Relaxed surfaces of Bi12GeO20 (I23)

Miller indices refer to the conventional cell with roughly a = 10.2 Å. A slab's termination, or an adsorbate's site, needn't be the most stable one. Unless it was free, the lattice is the bulk crystal's, which may come from another functional.

A (110) slab (24 Bi, 2 Ge and 40 O atoms), relaxed in r2SCAN:
66
Lattice="8.8259 0 0 -2.942 8.3212 0 0 0 28.9462" pbc="T T F"
Bi 8.23 0.9 7.516
O 1.292 2.178 7.769
O -2.14 7.832 8.112
O 6.964 4.464 8.194
O 3.955 0.511 8.351
Bi 0.272 3.959 8.648
Bi 2.146 7.027 8.718
O 3.851 8.19 8.848
Bi 2.19 0.795 9.314
O -0.764 2.185 9.283
Bi 6.115 5.894 9.405
O 3.508 5.142 9.504
Bi 5.828 2.298 9.823
O -0.707 6.599 10.018
O 1.152 4.018 10.728
Ge 2.95 4.184 10.845
O 1.837 7.363 10.808
O 3.616 2.551 10.875
O 6.355 4.131 10.889
O 6.456 1.435 11.664
Bi 0.05 6.4 11.934
Bi 3.682 7.586 11.981
Bi 0.069 2.065 12.248
O 3.354 4.971 12.374
O 2.362 0.038 12.553
O 6.595 6.194 12.764
Bi 5.983 4.222 13.008
Bi 3.69 1.446 13.32
O -0.781 3.61 13.365
O 2.331 7.72 13.574
O 8.198 0.539 13.657
O 1.765 2.516 13.66
Bi 1.99 4.579 14.356
Bi -2.23 7.563 14.59
O 3.66 3.749 15.289
O 4.725 6.663 15.286
O 3.559 0.61 15.372
O 6.605 4.628 15.581
Bi 3.075 8.122 15.626
Bi -0.955 2.888 15.939
O 0.7 4.122 16.182
O 2.19 6.4 16.393
O 0.627 0.659 16.572
Bi 4.866 4.913 16.698
Bi 2.983 1.84 16.965
Bi 0.133 6.341 17.012
O 5.085 2.404 17.283
Ge 0.02 0.015 18.102
O 3.387 0.026 18.138
O 7.084 0.099 18.071
O 7.66 3.208 18.057
O 6.346 6.587 18.218
O 0.573 5.694 18.928
Bi 6.108 2.1 19.123
O 0.737 0.861 19.442
Bi 0.576 3.569 19.541
Bi 2.962 6.491 19.632
O 5.257 4.168 19.663
O 3.496 2.2 20.098
Bi 2.968 0.205 20.229
Bi 6.583 5.737 20.298
O 2.105 8.06 20.596
O -1.055 3.894 20.752
O 2.214 4.753 20.834
O 4.564 6.104 21.177
Bi 3.989 3.899 21.43

A (110) slab (24 Bi, 2 Ge and 40 O atoms), relaxed in r2SCAN with the first 26 atoms held:
66
Lattice="8.8259 0 0 -2.942 8.3212 0 0 0 28.749" pbc="T T F"
O 2.174 6.372 11.566
O 0.59 0.835 11.839
Bi 4.948 5.005 11.897
Bi 3.009 1.85 12.135
Bi 0.067 6.399 12.258
O 5.116 2.464 12.457
Ge 0 0 13.286
O 3.442 0 13.286
O 7.055 0 13.286
O -1.147 3.245 13.286
O -2.352 6.651 13.286
O 0.618 5.645 14.114
Bi 6.011 2.196 14.313
Bi 0.742 3.454 14.436
O 0.59 0.835 14.732
Bi 3.069 6.334 14.674
O 5.283 4.174 15.005
O 3.56 2.055 15.189
Bi 3.009 0.071 15.463
Bi 6.626 5.598 15.701
O 2.174 7.806 15.834
O -0.601 3.563 16.017
O 2.341 4.745 16.04
O 4.737 6.699 16.096
Bi 7.89 0.456 16.852
Bi 3.684 3.43 16.925
Bi 0.289 2.018 7.519
Bi 4.019 7.091 7.47
O 3.559 5.128 7.834
O 2.106 0.005 7.921
O 6.04 6.189 8.086
O -0.95 3.45 8.348
Bi 3.689 1.133 8.502
Bi 5.765 4.154 8.607
O 8.265 0.499 8.748
O 1.845 2.613 8.781
O 2.496 7.785 8.756
Bi 2.009 4.718 9.555
Bi -2.067 7.516 9.667
O 3.758 3.878 10.381
O 3.524 0.589 10.497
O 4.745 6.768 10.548
O 6.561 4.601 10.561
Bi 3.136 8.116 11.026
Bi -0.811 2.733 11.231
O 0.803 3.983 11.35
O -2.124 7.961 17.53
O 6.37 4.827 17.689
O 3.573 0.389 17.815
O 2.011 2.917 18.3
Bi 1.85 7.066 18.311
Bi -0.403 3.986 18.49
O 3.679 8.104 18.511
O -0.658 1.902 18.707
Bi 1.743 0.534 19.338
O 3.854 4.642 19.264
Bi 5.816 5.624 19.615
O -0.619 6.661 19.769
Ge 2.655 3.534 19.912
O 7.025 4.001 20.175
Bi 7 0.984 20.3
O 1.223 4.486 20.415
O 1.999 7.432 20.467
O 5.738 8.243 20.663
O 3.011 2.178 20.851
Bi 0.603 6.244 21.388

A (310) slab (48 Bi, 4 Ge and 80 O atoms), relaxed in r2SCAN:
132
Lattice="10.1913 0 0 -5.0957 16.1139 0 0 0 29.1193" pbc="T T F"
Bi 6.958 1.709 7.297
O 7.8 3.439 7.976
Bi 0.453 12.965 8.248
O 5.287 1.831 8.48
O 2.439 12.551 8.519
O 8.273 0.908 8.728
O 2.155 6.045 8.715
O 1.35 9.246 8.748
O -1.75 15.403 8.871
Bi -0.46 2.531 9.148
Bi 3.037 7.846 9.205
O 0.966 14.75 9.308
O 5.31 12.524 9.417
O -0.44 11.453 9.457
Bi 3.028 14.826 9.775
Bi 3.274 4.4 9.9
Bi -3.453 14.807 9.875
Bi 4.605 0.565 10.017
Bi 6.765 4.273 10.023
Ge 0.275 9.861 9.962
Bi 3.586 11.479 10.051
O 4.587 6.506 10.25
O 2.947 2.015 10.283
Bi 0.212 6.191 10.334
O 8.73 3.759 10.53
O -0.919 8.715 10.503
Bi -3.234 11.294 10.458
O 1.367 4.351 10.72
O -0.02 1.241 10.795
O -2.49 13.224 10.843
O 1.883 7.415 10.977
O 2.822 13.087 11.197
O 6.119 2.692 11.395
O 1.19 10.429 11.388
O 7.089 5.717 11.646
O 2.55 15.728 11.655
O -2.78 15.726 11.758
O 5.335 11.537 11.883
Bi 1.799 1.65 12.047
O 4.041 4.457 12.085
O 6.43 8.749 12.062
Bi 5.259 6.884 12.188
O 3.749 8.999 12.259
O -1.961 10.962 12.319
O -0.11 6.143 12.449
Bi -0.134 12.155 12.41
Bi 8.422 1.376 12.487
Ge 5.062 3.166 12.757
Bi -1.798 8.809 12.792
Bi 1.788 8.612 12.854
Bi 3.373 13.707 13.239
O 4.045 1.84 13.286
Bi 8.418 5.036 13.343
Bi -3.315 13.996 13.365
O 10.021 0.33 13.467
Bi 4.975 10.277 13.499
Bi 1.789 4.91 13.612
Bi 0.177 15.568 13.602
O 3.217 11.637 13.81
O -1.345 13.602 13.823
O 1.407 13.787 13.886
O 2.598 6.788 13.967
O 6.067 3.718 14.092
O 0.149 10.926 14.103
O 7.048 0.672 14.163
O 7.628 6.697 14.266
O -2.563 9.417 14.854
O 0.149 5.188 15.017
O 6.067 12.396 15.027
O -3.144 15.442 14.956
O 1.407 2.327 15.233
O 2.598 9.326 15.152
O 8.846 2.512 15.296
O 3.217 4.477 15.309
Bi 0.177 0.546 15.517
Bi 1.789 11.203 15.507
Bi 4.975 5.837 15.62
O -0.171 15.784 15.652
Bi 6.877 2.118 15.754
Bi -1.774 11.078 15.776
O 4.045 14.274 15.833
Bi 3.373 2.407 15.88
Bi -1.798 7.305 16.328
Bi 1.788 7.502 16.265
Ge 5.062 12.947 16.362
Bi -1.77 14.738 16.632
Bi -0.134 3.959 16.709
O -0.11 9.971 16.671
O 8.23 5.152 16.8
O 3.749 7.115 16.861
Bi 5.259 9.23 16.932
O 4.041 11.657 17.034
O 6.43 7.365 17.058
Bi 1.799 14.464 17.072
O 5.335 4.577 17.236
O 7.411 0.388 17.361
O 2.55 0.386 17.464
O -3.102 10.397 17.473
O 1.19 5.685 17.732
O -4.072 13.422 17.724
O 2.822 3.027 17.923
O 1.883 8.699 18.142
O 7.701 2.89 18.276
O -0.02 14.873 18.324
O 1.367 11.763 18.399
O -0.919 7.399 18.616
O -1.461 12.354 18.589
Bi 6.957 4.82 18.661
Bi 0.212 9.923 18.786
O 2.947 14.099 18.836
O 4.587 9.608 18.869
Bi 3.586 4.635 19.068
Bi -3.426 11.841 19.096
Bi 4.605 15.549 19.102
Bi 6.738 1.306 19.245
Ge 0.275 6.253 19.157
Bi 3.274 11.714 19.219
Bi 3.028 1.288 19.344
O 5.31 3.59 19.702
O -0.44 4.661 19.662
O 0.966 1.364 19.812
Bi 3.037 8.268 19.914
Bi -0.46 13.583 19.972
O 8.442 0.711 20.248
O 1.35 6.868 20.371
O 2.155 10.069 20.404
O -1.918 15.206 20.391
O 2.439 3.563 20.6
O 5.287 14.283 20.64
Bi 0.453 3.148 20.871
O -2.391 12.675 21.143
Bi -3.233 14.404 21.823

A (301) slab (48 Bi, 4 Ge and 80 O atoms), relaxed in r2SCAN:
132
Lattice="10.1913 0 0 5.0957 16.1139 0 0 0 27.2733" pbc="T T F"
Bi 12.713 8.452 7.31
Bi 6.165 8.746 7.461
O 5.545 10.692 7.506
O 3.964 2.275 7.619
O 2.665 6.26 7.618
Bi 3.06 0.302 7.918
O 10.722 7.835 7.882
Bi 10.669 5.771 7.979
Bi 6.721 0.136 8.086
O 1.209 1.069 8.223
O 5.396 4.785 8.323
O 12.788 14.309 8.323
O 8.534 0.955 8.548
O 4.432 8.117 8.469
Bi 5.636 12.531 8.513
O 7.461 14.104 8.522
Ge 4.928 3.149 8.769
O 12.386 9.818 8.892
O 7.35 8.669 9.138
O 10.199 12.399 9.327
Bi 15.115 15.796 9.349
O 6.146 2.015 9.38
Bi 3.748 5.91 9.455
Bi 10.232 10.319 9.496
O 9.099 5.776 9.597
O 7.173 11.699 9.73
O 11.72 5.337 9.789
O 10.75 15.3 9.865
O 3.226 0.602 10.047
Bi 7.155 6.287 10.113
O 3.951 3.661 10.186
Bi 8.4 13.448 10.241
Bi 12.203 13.615 10.172
Bi 1.838 2.465 10.426
O 4.405 12.328 10.418
Bi 8.487 2.785 10.527
O 10.262 1.107 10.891
Bi 3.236 9.705 10.922
O 13.465 15.264 10.853
Bi 6.874 9.857 11.018
O 11.482 10.468 11.258
Bi 5.007 0.589 11.37
O 7.239 4.514 11.406
O 8.848 10.332 11.439
O 6.362 14.149 11.42
O 2.635 7.734 11.536
Bi 10.539 5.737 11.585
O 10.184 3.69 11.711
O 7.755 7.539 11.754
Ge 5.236 12.907 11.922
O 7.633 1.821 12.169
O 2.609 2.071 12.375
O 5.088 5.967 12.362
Bi 5.434 3.906 12.509
O 6.147 11.549 12.617
O 2.185 5.168 12.691
O 8.963 15.383 12.695
Bi 13.597 16.013 12.81
Bi 10.07 9.079 12.882
O 11.615 15.29 12.9
O 14.29 13.438 13.144
O 5.356 8.6 13.174
O 13.363 10.375 13.166
Bi 7.016 15.957 13.229
Bi 3.381 6.896 13.313
Bi 12.121 12.112 13.556
Bi 7.026 7.225 13.718
Bi 1.92 3.38 14.044
Bi 8.477 12.441 13.96
O 9.195 5.899 14.129
O 8.268 8.962 14.108
O 10.452 10.737 14.099
O 6.519 4.047 14.373
Bi 4.974 10.257 14.391
Bi 8.501 3.324 14.463
O 3.868 3.954 14.578
O 7.28 14.169 14.582
O 11.243 7.788 14.656
Bi 10.53 15.43 14.765
O 2.609 1.152 14.898
O 10.184 13.369 14.912
O 7.633 1.402 15.105
Ge 10.332 6.43 15.351
O 12.85 11.798 15.52
O 5.089 15.646 15.562
O 7.73 11.602 15.737
Bi 5.443 13.6 15.689
O 3.752 9.005 15.835
Bi 5.007 2.633 15.904
O 11.458 5.187 15.853
O 12.334 14.823 15.867
O 6.386 8.869 16.016
Bi 11.969 9.479 16.255
O 10.262 2.116 16.382
O 8.37 4.072 16.421
Bi 8.332 9.632 16.351
Bi 8.487 0.438 16.746
Bi 1.838 0.757 16.847
O 9.501 7.008 16.856
Bi 3.304 5.888 17.033
Bi 7.108 5.722 17.102
O 9.047 15.676 17.088
O 3.226 2.62 17.226
Bi 12.251 13.05 17.16
O 5.654 4.036 17.408
O 12.269 7.638 17.543
O 6.624 14 17.484
O 14.194 13.561 17.676
Bi 5.136 9.018 17.777
Bi 8.844 13.426 17.818
O 6.146 1.208 17.894
Bi 10.02 3.54 17.924
O 5.103 6.937 17.946
O 12.446 10.668 18.135
O 7.29 9.519 18.382
Ge 4.928 0.074 18.505
O 8.534 2.268 18.726
O 2.365 5.233 18.751
Bi 10.732 6.806 18.761
O 9.528 11.22 18.804
O 1.209 2.154 19.05
O 7.693 5.028 18.951
O 10.491 14.552 18.95
Bi 6.721 3.087 19.188
Bi 5.573 13.565 19.294
Bi 3.06 2.921 19.355
O 5.626 11.501 19.391
O 3.964 0.948 19.654
O 7.761 13.077 19.656
O 10.641 8.645 19.768
Bi 11.261 10.59 19.812
Bi 7.617 10.885 19.963

A (211) slab (36 Bi, 3 Ge and 60 O atoms), relaxed in r2SCAN with the first 38 atoms held:
99
Lattice="8.8259 0 0 0 14.4127 0 0 0 26.8241" pbc="T T F"
O 0.618 12.509 11.273
Bi 6.011 5.818 11.391
O 5.116 8.926 11.429
Bi 3.069 13.386 11.414
Bi 3.009 8.233 11.456
O 2.174 0.828 11.682
O 0.59 7.206 11.708
O 7.679 4.396 11.756
O 7.679 10.017 11.756
Bi 4.948 2.178 12.078
O 4.737 0 12.463
Bi 0.742 10.773 12.648
Bi 6.626 13.262 12.671
O 5.283 11.681 12.781
O 5.116 4.658 12.863
O 0.751 2.755 13.006
Bi 6.011 9.622 13.17
O 6.635 1.904 13.259
Bi 3.009 5.028 13.45
Ge 0 7.206 13.378
O 3.442 7.206 13.378
O 7.055 7.206 13.378
O 2.341 12.693 13.391
Bi 7.89 3.64 13.834
O 3.693 2.548 13.869
O 3.56 9.938 13.999
O 8.225 11.658 13.962
Bi 2.006 1.389 14.222
O 0.59 5.76 14.213
O 0.59 8.653 14.213
Bi 3.684 11.997 14.815
O 6.502 13.585 14.862
Bi 3.009 8.357 15.229
O 3.56 5.303 15.434
Bi 5.951 1.027 15.617
O 8.058 1.72 15.59
Bi 6.011 6.179 15.575
Bi 0.127 13.024 15.551
Bi 3.685 13.179 6.97
Bi 0.394 0.359 7.104
O 2.044 1.673 7.147
O 1.607 13.031 7.204
Bi 0.383 6.222 7.377
O 6.815 14.207 7.436
O 4.723 2.931 7.526
O 8.656 8.168 7.728
O 2.229 7.146 7.819
O 3.892 11.322 7.784
Bi 1.95 9.354 7.899
Bi 6.511 3.205 8.488
O 2.395 4.563 8.522
Bi 3.923 5.977 8.56
Bi 3.013 2.483 8.752
O 4.246 14.16 8.821
O 6.736 10.193 8.936
Ge 6.025 14.339 8.951
O 0.337 0.022 9.207
O 8.387 5.624 9.193
O 3.649 8.951 9.157
Bi 8.562 12.284 9.383
O 0.871 9.817 9.68
Bi 4.873 10.679 9.673
O 6.307 1.487 9.775
O 5.4 4.393 9.792
O 0.578 2.818 9.862
Bi 7.886 8.667 9.932
O 6.584 13.056 10.047
O 3.575 6.356 10.607
Bi 0.738 4.832 10.757
Bi 0.134 1.262 11.14
O 3.561 0.013 15.598
O 1.809 2.818 15.819
O 1.789 11.534 15.829
O 5.096 8.057 15.945
Bi 7.973 9.374 16.243
O 7.62 7.246 16.505
Bi 3.459 3.697 16.919
O 8.013 4.413 17.065
O 8.217 11.845 17.092
O 1.27 0.028 17.248
O 0.895 9.123 17.281
O 3.627 9.807 17.319
Ge 3.007 14.288 17.297
Bi 0.141 2.322 17.41
Bi 0.582 6.069 17.443
O 6.363 14.362 17.424
O 5.383 5.7 17.595
Bi 6.045 12.163 17.766
O 3.547 12.697 17.802
Bi 1.9 10.948 17.902
O 6.613 9.664 18.012
O 1.965 4.391 18.086
Bi 5.027 8.4 18.111
O 3.835 1.139 18.221
O 6.889 2.41 18.473
Bi 6.745 4.662 18.916
O 8.351 6.001 19.211
Bi 5.704 0.715 19.32
O 6.171 12.988 19.625
